Relaxed structures: Pm-3m Ba3SnO(100) on I4/mmm TiAl3(001)

1 cell of Ba3SnO(100) on 2 of TiAl3(001), with [001] along [110]; the film is strained by −0.8% and −0.8% in the plane and +0.7% along its normal. The learned potential PET-MAD placed the film on the substrate, for up to three pairs of terminations. DFT then relaxed up to 6 Å on each side of the interface, with the rest of the substrate held and the rest of the film rigid, and the same atoms of each slab alone.

The interface (18 Al, 9 Ba, 3 O, 3 Sn and 6 Ti atoms), relaxed in r2SCAN+rVV10:
39
Lattice="3.8156 3.8156 0 -3.8156 3.8156 0 0 0 40.32" pbc="T T F"
Al 0 1.908 6.705
Al -1.91 3.818 6.705
Al 1.906 3.818 6.705
Al 0 5.724 6.705
Ti -3.815 3.814 8.745
Ti 0.001 3.814 8.745
Al -1.908 1.908 8.804
Al 1.907 1.908 8.804
Al 0 1.907 10.891
Al -1.909 3.816 10.89
Al 1.907 3.816 10.89
Al 0 5.723 10.891
Ti -1.908 1.913 13.009
Al 0.004 3.815 13.024
Al 3.812 3.816 13.024
Ti -1.907 5.718 13.009
Al 0.002 1.908 15.14
Al -1.908 3.816 15.123
Al -0.001 5.723 15.14
Al 1.908 3.815 15.156
Al -1.907 1.932 17.203
Al -1.907 5.697 17.215
Ti 0.042 3.816 17.299
Ti 3.775 3.815 17.302
Sn 1.917 3.805 19.702
Ba -1.888 3.796 19.968
Ba 0.012 1.892 22.621
Ba 0.011 5.71 22.62
O -1.9 3.8 22.693
Ba -1.897 3.801 25.339
Sn 1.921 3.8 25.339
Ba 0.012 1.893 28.077
O -1.896 3.801 28.078
Ba 0.013 5.707 28.077
Ba -1.902 3.796 30.816
Sn 1.921 3.797 30.995
O -1.892 3.796 33.379
Ba 0.01 1.886 33.562
Ba 0.013 5.694 33.567

The strained slab of Pm-3m Ba3SnO(100) alone (9 Ba, 3 O and 3 Sn atoms), relaxed in r2SCAN+rVV10:
15
Lattice="3.8156 3.8156 0 -3.8156 3.8156 0 0 0 28" pbc="T T F"
Ba -1.89 3.816 7.099
Sn 1.927 3.815 7.613
O -1.891 3.815 9.903
Ba 0.021 1.908 9.955
Ba 0.021 5.723 9.957
Ba -1.894 3.815 12.714
Sn 1.925 3.814 12.714
Ba 0.015 1.907 15.451
O -1.893 3.815 15.452
Ba 0.017 5.72 15.451
Ba -1.899 3.809 18.19
Sn 1.924 3.811 18.37
O -1.889 3.81 20.753
Ba 0.013 1.9 20.936
Ba 0.016 5.708 20.941

The interface (18 Al, 9 Ba, 3 O, 3 Sn and 6 Ti atoms), relaxed in r2SCAN+rVV10:
39
Lattice="3.8156 3.8156 0 -3.8156 3.8156 0 0 0 40.32" pbc="T T F"
Al -0.002 3.811 6.638
Al -0.002 7.627 6.638
Ti -1.91 5.718 6.743
Ti 1.906 5.718 6.743
Al -0.001 1.909 8.788
Al -1.911 3.814 8.788
Al 1.904 3.814 8.788
Al -0.001 5.724 8.788
Al 1.906 1.908 10.926
Al 1.906 5.723 10.926
Ti 0 0 10.99
Ti 0 3.816 10.99
Al -0.001 1.901 13.099
Al -1.916 3.816 13.098
Al 1.914 3.816 13.099
Al -0.001 5.73 13.098
Al -0.001 3.816 15.102
Al 3.814 3.816 15.212
Ti 1.906 1.908 15.256
Ti 1.907 5.723 15.256
Al -0.001 1.929 17.253
Al -1.888 3.815 17.253
Al 1.886 3.816 17.254
Al -0.001 5.702 17.253
Sn 3.813 3.816 19.605
Ba -0.004 3.818 20.102
Ba 1.894 1.914 22.819
O -0.012 3.824 22.811
Ba 1.893 5.732 22.809
Ba -0.015 3.824 25.467
Sn 3.803 3.823 25.467
Ba 1.894 1.916 28.204
O -0.014 3.824 28.205
Ba 1.896 5.729 28.204
Ba -0.02 3.819 30.943
Sn 3.803 3.82 31.123
O -0.01 3.819 33.506
Ba 1.892 1.909 33.689
Ba 1.895 5.717 33.694

The interface (18 Al, 9 Ba, 3 O, 3 Sn and 6 Ti atoms), relaxed in r2SCAN+rVV10:
39
Lattice="3.8156 3.8156 0 -3.8156 3.8156 0 0 0 40.96" pbc="T T F"
Al 0 1.908 6.803
Al -1.91 3.818 6.803
Al 1.906 3.818 6.803
Al 0 5.724 6.803
Ti -3.815 3.814 8.842
Ti 0.001 3.814 8.842
Al -1.908 1.908 8.901
Al 1.907 1.908 8.901
Al 0 1.907 10.988
Al -1.909 3.816 10.988
Al 1.907 3.816 10.988
Al 0 5.723 10.988
Ti -1.907 1.908 13.105
Al -3.815 3.815 13.1
Al 0.001 3.815 13.132
Ti -1.907 5.723 13.105
Al 0.001 1.89 15.223
Al -1.924 3.815 15.222
Al 1.925 3.815 15.223
Al 0.002 5.74 15.222
Al -1.907 1.91 17.192
Al -1.904 5.719 17.193
Ti -0.001 0.001 17.328
Ti 0.009 3.812 17.837
O 0.01 3.813 19.77
Ba -1.892 1.903 20.305
Ba -1.892 5.723 20.305
Sn -3.798 3.813 23.001
Ba 0.015 3.814 23.089
Ba -1.889 1.904 25.744
O 0.018 3.814 25.745
Ba -1.89 5.721 25.744
Sn -3.796 3.813 28.483
Ba 0.017 3.814 28.483
Ba -1.886 1.907 31.203
Ba -1.884 5.727 31.206
O 0.019 3.82 31.355
Sn -3.796 3.816 33.655
Ba 0.018 3.814 34.125

The strained slab of Pm-3m Ba3SnO(100) alone (9 Ba, 3 O and 3 Sn atoms), relaxed in r2SCAN+rVV10:
15
Lattice="3.8156 3.8156 0 -3.8156 3.8156 0 0 0 26.88" pbc="T T F"
Ba -1.875 1.909 6.466
Ba -1.878 5.725 6.464
O 0.026 3.811 6.684
Sn -3.785 3.816 9.129
Ba 0.029 3.819 9.258
Ba -1.874 1.909 11.992
O 0.032 3.819 11.994
Ba -1.876 5.727 11.993
Sn -3.782 3.818 14.732
Ba 0.031 3.819 14.731
Ba -1.871 1.913 17.451
Ba -1.869 5.733 17.454
O 0.033 3.825 17.604
Sn -3.782 3.822 19.903
Ba 0.032 3.819 20.374
